Relaxed crystal structures

Zr6C2N (P42/mnm), relaxed in r2SCAN+rVV10:
{"group": "P4_2/mnm", "cell": {"a": 5.462, "c": 10.092}, "sites": [["Zr", "4f", 0.2968, 0.2968, 0], ["Zr", "8j", 0.298, 0.298, 0.3357], ["C", "4e", 0, 0, 0.3325], ["N", "2a", 0, 0, 0]]}

YZr5N6 (C2/m), relaxed in r2SCAN+rVV10:
{"group": "C2/m", "cell": {"a": 5.657, "b": 9.796, "c": 5.663, "beta": 109.51}, "sites": [["Y", "2a", 0, 0, 0], ["Zr", "2d", 0, 0.5, 0.5], ["Zr", "4g", 0, 0.3336, 0], ["Zr", "4h", 0, 0.1656, 0.5], ["N", "4i", 0.2557, 0, 0.7468], ["N", "8j", 0.2442, 0.3302, 0.7427]]}

YZr5N6 (C2/m), relaxed in PBEsol:
{"group": "C2/m", "cell": {"a": 5.628, "b": 9.736, "c": 5.63, "beta": 109.46}, "sites": [["Y", "2a", 0, 0, 0], ["Zr", "2d", 0, 0.5, 0.5], ["Zr", "4g", 0, 0.3335, 0], ["Zr", "4h", 0, 0.1656, 0.5], ["N", "4i", 0.2558, 0, 0.7469], ["N", "8j", 0.2443, 0.3301, 0.7429]]}

Zr2Al3C4 (P63/mmc), relaxed in r2SCAN+rVV10:
{"group": "P6_3/mmc", "cell": {"a": 3.345, "c": 22.191}, "sites": [["Zr", "4f", "1/3", "2/3", 0.5587], ["Al", "2c", "1/3", "2/3", 0.25], ["Al", "4e", 0, 0, 0.1597], ["C", "2a", 0, 0, 0], ["C", "2b", 0, 0, 0.25], ["C", "4f", "1/3", "2/3", 0.1288]]}

Zr5TaC6 (C2/m), relaxed in r2SCAN+rVV10:
{"group": "C2/m", "cell": {"a": 5.702, "b": 9.876, "c": 5.703, "beta": 109.48}, "sites": [["Zr", "2a", 0, 0, 0], ["Zr", "4g", 0, 0.333, 0], ["Zr", "4h", 0, 0.1663, 0.5], ["Ta", "2d", 0, 0.5, 0.5], ["C", "4i", 0.2567, 0, 0.745], ["C", "8j", 0.244, 0.3374, 0.7444]]}

Zr3CTe (Cmcm), relaxed in r2SCAN+rVV10:
{"group": "Cmcm", "cell": {"a": 3.543, "b": 11.845, "c": 8.906}, "sites": [["Zr", "4c", 0, 0.0477, 0.25], ["Zr", "8f", 0, 0.3762, 0.05], ["C", "4a", 0, 0, 0], ["Te", "4c", 0, 0.7435, 0.25]]}

Zr3CTe (Pnma), relaxed in r2SCAN+rVV10:
{"group": "Pnma", "cell": {"a": 6.773, "b": 8.98, "c": 6.116}, "sites": [["Zr", "4c", 0.4981, 0.25, 0.1068], ["Zr", "8d", 0.3102, 0.0403, 0.6693], ["C", "4b", 0, 0, 0.5], ["Te", "4c", 0.1051, 0.25, 0.9455]]}
